Relaxed structures: Fd-3m CoAl2O4(100) on Fd-3m Si(100)

1 cell of CoAl2O4(100) on 2 of Si(100), with [01-1] along [001]; the film is strained by −4.8% and −4.8% in the plane and +5.0% along its normal. The learned potential PET-MAD placed the film on the substrate, for up to three pairs of terminations. DFT then relaxed up to 6 Å on each side of the interface, with the rest of the substrate held and the rest of the film rigid, and the same atoms of each slab alone.

The interface (18 Al, 9 Co, 4 H, 36 O and 34 Si atoms), relaxed in r2SCAN+rVV10:
101
Lattice="3.8403 3.8403 0 -3.8403 3.8403 0 0 0 57.6" pbc="T T F"
H -1.918 5.5 6.828
H 1.923 5.5 6.828
H -1.926 3.691 7.978
H 1.915 3.691 7.978
Si -1.92 2.223 8.201
Si 1.92 2.223 8.201
Si -0.001 1.895 9.492
Si -0.001 5.736 9.492
Si 0 3.818 10.849
Si 0 7.658 10.849
Si -1.921 3.842 12.205
Si 1.92 3.842 12.205
Si -1.92 1.92 13.56
Si 1.92 1.92 13.56
Si 0 1.92 14.917
Si 0 5.76 14.917
Si 0 0 16.275
Si 0 3.84 16.275
Si -1.92 3.84 17.633
Si 1.92 3.84 17.633
Si -1.92 1.92 18.991
Si 1.92 1.92 18.991
Si 0 1.92 20.348
Si 0 5.76 20.348
Si 0 0 21.706
Si 0 3.84 21.706
Si -1.92 3.84 23.064
Si 1.92 3.84 23.064
Si -1.92 1.92 24.422
Si 1.92 1.92 24.422
Si 0.007 5.767 25.733
Si -0.01 1.917 25.831
Si 0.002 3.914 27.134
Si -0.005 7.607 27.157
Si 1.9 3.812 28.534
Si -1.909 3.906 28.509
Si -1.336 1.957 29.688
Si 1.211 1.94 29.861
O 1.487 5.84 31.034
O -1.785 5.682 31.324
Al -0.002 5.029 31.565
Co -1.041 2.949 32.225
O 1.98 3.82 33.248
O -0.147 5.916 33.183
Al 1.791 2.027 33.263
O -0.03 1.902 33.525
O -2.11 3.981 33.542
Al 3.721 3.884 33.584
Co 0.939 4.871 34.437
O 1.773 1.94 35.306
O 0.014 0.173 35.407
Al -0.054 2.037 35.53
Al -1.966 3.951 35.513
O -1.903 2.1 35.706
O -0.126 3.883 35.703
Co 2.778 2.947 36.595
O -0.12 2.115 37.474
O -1.909 3.874 37.474
Al -1.974 2.034 37.653
Al -0.054 3.954 37.654
O 1.801 4.035 37.832
O 0.012 5.795 37.833
Co 0.905 1.073 38.713
O 0.025 4.02 39.594
O 1.785 5.809 39.592
Al 1.865 3.954 39.772
Al -0.055 5.875 39.772
O 1.946 2.099 39.951
O 3.705 3.889 39.951
Co -1.015 2.992 40.831
O 1.931 3.874 41.711
O -0.12 5.955 41.711
Al -0.054 0.114 41.89
Al 1.866 2.034 41.889
O 0.012 1.955 42.069
O -2.039 4.035 42.069
Co 0.905 4.914 42.949
O 0.025 0.179 43.83
O 1.785 1.968 43.829
Al -0.055 2.034 44.009
Al -1.975 3.954 44.008
O -1.894 2.099 44.187
O -0.136 3.889 44.188
Co 2.874 2.95 45.058
O -0.117 2.11 45.954
O -1.908 3.885 45.956
Al -1.977 2.028 46.133
Al -0.076 3.966 46.106
O 1.764 3.973 46.246
O 0.025 5.772 46.321
Co 1.048 1.205 47.194
O 1.89 5.755 47.985
Al 1.909 3.878 48.068
O 0.094 4.025 48.317
O -0.128 0.14 48.354
O 2.095 2.132 48.533
Al 0.104 5.896 48.496
Co -0.978 2.79 49.507
Al 0.445 0.453 50.04
O 0.901 6.498 50.171
O -0.046 1.834 50.791

The strained slab of Fd-3m CoAl2O4(100) alone (18 Al, 9 Co and 36 O atoms), relaxed in r2SCAN+rVV10:
63
Lattice="3.8403 3.8403 0 -3.8403 3.8403 0 0 0 33.6" pbc="T T F"
O 1.71 5.793 6.902
O -1.352 4.913 7.458
Al 0.34 5.207 7.653
Co -1.229 3.007 8.073
O 1.928 3.723 9.043
Al 1.857 1.87 9.106
O -0.019 1.88 9.309
O -0.06 5.937 9.273
Al 3.686 3.904 9.53
O -2.113 3.923 9.624
Co 1.024 4.775 10.431
O 1.74 1.95 11.276
O -0.056 0.21 11.358
Al -0.064 2.052 11.502
Al -2.002 3.955 11.484
O -1.92 2.099 11.681
O -0.143 3.886 11.672
Co 2.759 2.941 12.558
O -0.136 2.111 13.445
O -1.925 3.871 13.445
Al -1.991 2.031 13.623
Al -0.071 3.951 13.624
O 1.784 4.032 13.803
O -0.005 5.792 13.803
Co 0.889 1.07 14.683
O 0.009 4.016 15.564
O 1.769 5.806 15.563
Al 1.848 3.95 15.742
Al -0.071 5.871 15.742
O 1.93 2.096 15.921
O 3.688 3.885 15.921
Co -1.031 2.989 16.801
O 1.915 3.871 17.681
O -0.136 5.952 17.681
Al -0.071 0.111 17.861
Al 1.849 2.031 17.86
O -0.005 1.952 18.04
O -2.056 4.032 18.039
Co 0.889 4.91 18.919
O 0.009 0.176 19.8
O 1.769 1.965 19.799
Al -0.071 2.031 19.979
Al -1.992 3.95 19.979
O -1.911 2.096 20.157
O -0.152 3.885 20.158
Co 2.857 2.947 21.028
O -0.134 2.106 21.925
O -1.925 3.882 21.927
Al -1.994 2.025 22.103
Al -0.092 3.963 22.076
O 1.747 3.97 22.216
O 0.009 5.768 22.291
Co 1.032 1.202 23.164
Al 1.893 3.875 24.038
O 1.873 5.751 23.956
O 0.077 4.022 24.287
O 3.696 3.977 24.325
O 2.078 2.129 24.503
Al 0.088 5.893 24.466
Co -0.995 2.787 25.477
Al 0.428 0.45 26.01
O 0.884 6.495 26.142
O -0.063 1.831 26.762

The interface (18 Al, 9 Co, 4 H, 36 O and 34 Si atoms), relaxed in r2SCAN+rVV10:
101
Lattice="3.8403 3.8403 0 -3.8403 3.8403 0 0 0 57.6" pbc="T T F"
H -1.918 5.5 6.736
H 1.923 5.5 6.736
H -1.926 3.691 7.886
H 1.915 3.691 7.886
Si -1.92 2.223 8.11
Si 1.92 2.223 8.11
Si -0.001 1.895 9.401
Si -0.001 5.736 9.401
Si 0 3.818 10.757
Si 0 7.658 10.757
Si -1.921 3.842 12.113
Si 1.92 3.842 12.113
Si -1.92 1.92 13.468
Si 1.92 1.92 13.468
Si 0 1.92 14.826
Si 0 5.76 14.826
Si 0 0 16.183
Si 0 3.84 16.183
Si -1.92 3.84 17.541
Si 1.92 3.84 17.541
Si -1.92 1.92 18.899
Si 1.92 1.92 18.899
Si 0 1.92 20.257
Si 0 5.76 20.257
Si 0 0 21.614
Si 0 3.84 21.614
Si -1.92 3.84 22.972
Si 1.92 3.84 22.972
Si -1.92 1.92 24.33
Si 1.92 1.92 24.33
Si -0.001 1.906 25.727
Si 0 5.767 25.652
Si 0.027 3.89 27.036
Si -0.059 7.617 27.077
Si -1.913 3.791 28.333
Si 1.876 3.833 28.512
Si -1.314 1.963 29.726
Si 1.481 1.761 29.787
O -0.993 6.027 30.903
O -2.93 4.518 31.126
Al 0.679 6.599 31.149
Co -1.925 5.418 32.46
O 0.94 6.188 33.057
O 2.641 4.48 33.383
Al -1.063 2.402 33.544
Al 0.893 4.386 33.63
O 0.777 2.54 33.673
O -0.955 4.26 33.656
Co -0.087 7.213 34.45
O -1.01 2.527 35.442
O 0.758 4.302 35.483
Al 0.849 2.436 35.639
Al -1.09 4.368 35.641
O -2.936 4.425 35.789
O -1.139 6.216 35.79
Co 1.82 5.333 36.707
O 0.923 2.373 37.575
O -1.158 4.424 37.575
Al -2.998 4.358 37.753
Al -1.078 6.279 37.754
O 2.843 4.293 37.932
O 0.763 6.345 37.933
Co -0.118 3.398 38.813
O -3.063 4.278 39.692
O -1.012 6.358 39.694
Al 2.762 4.357 39.872
Al 0.843 6.278 39.872
O -1.143 2.357 40.051
O 0.908 4.439 40.051
Co -2.04 5.318 40.931
O 2.683 4.424 41.811
O 0.923 6.213 41.811
Al -1.077 2.438 41.99
Al 0.843 4.358 41.99
O 0.763 2.504 42.17
O -0.997 4.293 42.169
Co -0.118 7.238 43.049
O -1.012 2.518 43.93
O 0.777 4.278 43.929
Al 0.843 2.438 44.109
Al -1.078 4.357 44.109
O -2.933 4.439 44.287
O -1.143 6.197 44.288
Co 1.851 5.274 45.158
O 0.913 2.369 46.057
O -1.141 4.429 46.054
Al -3.002 4.352 46.235
Al -1.097 6.287 46.205
O 0.741 6.295 46.349
O 2.844 4.252 46.418
Co 0.026 3.528 47.294
O -2.974 4.236 48.087
Al 0.888 6.2 48.169
O -0.927 6.349 48.42
O -1.15 2.464 48.457
Al 2.923 4.379 48.601
O 1.074 4.453 48.633
Co -2 5.114 49.606
Al -0.576 2.776 50.141
O -0.121 1.139 50.273
O -1.069 4.158 50.892

The strained slab of Fd-3m CoAl2O4(100) alone (18 Al, 9 Co and 36 O atoms), relaxed in r2SCAN+rVV10:
63
Lattice="3.8403 3.8403 0 -3.8403 3.8403 0 0 0 33.6" pbc="T T F"
O -0.925 6.357 6.897
O -1.7 3.397 7.454
Al 0.451 6.935 7.644
Co -1.827 5.305 8.071
O 2.693 4.591 9.043
Al -1.073 2.602 9.107
O 0.803 2.593 9.307
O 0.843 6.217 9.269
Al 0.937 4.41 9.529
O -0.945 4.389 9.623
Co -0.241 7.378 10.427
O -0.954 2.521 11.274
O 0.84 4.263 11.355
Al 0.851 2.422 11.5
Al -1.056 4.356 11.482
O -2.915 4.429 11.669
O -1.134 6.212 11.678
Co 1.864 5.372 12.555
O 0.936 2.376 13.442
O -1.145 4.428 13.442
Al -2.985 4.362 13.621
Al -1.065 6.282 13.622
O 2.856 4.297 13.8
O 0.776 6.348 13.801
Co -0.106 3.402 14.68
O -3.051 4.282 15.56
O -0.999 6.362 15.561
Al 2.775 4.361 15.74
Al 0.855 6.282 15.74
O -1.13 2.361 15.919
O 0.921 4.442 15.918
Co -2.027 5.322 16.799
O 2.696 4.428 17.679
O 0.936 6.217 17.679
Al -1.065 2.442 17.858
Al 0.855 4.362 17.857
O 0.776 2.508 18.037
O -0.984 4.297 18.037
Co -0.106 7.242 18.917
O -0.999 2.522 19.798
O 0.79 4.282 19.797
Al 0.855 2.442 19.977
Al -1.065 4.361 19.976
O -2.92 4.442 20.155
O -1.131 6.201 20.155
Co 1.864 5.278 21.026
O 0.925 2.373 21.925
O -1.129 4.433 21.922
Al -2.989 4.356 22.103
Al -1.084 6.291 22.073
O 0.754 6.299 22.216
O 2.856 4.256 22.285
Co 0.038 3.532 23.161
O -2.961 4.24 23.955
Al 0.901 6.204 24.037
O -1.137 2.468 24.325
O -0.914 6.353 24.288
Al 2.936 4.383 24.469
O 1.087 4.457 24.501
Co -1.987 5.118 25.474
Al -0.563 2.78 26.009
O -0.108 1.143 26.14
O -1.057 4.162 26.759
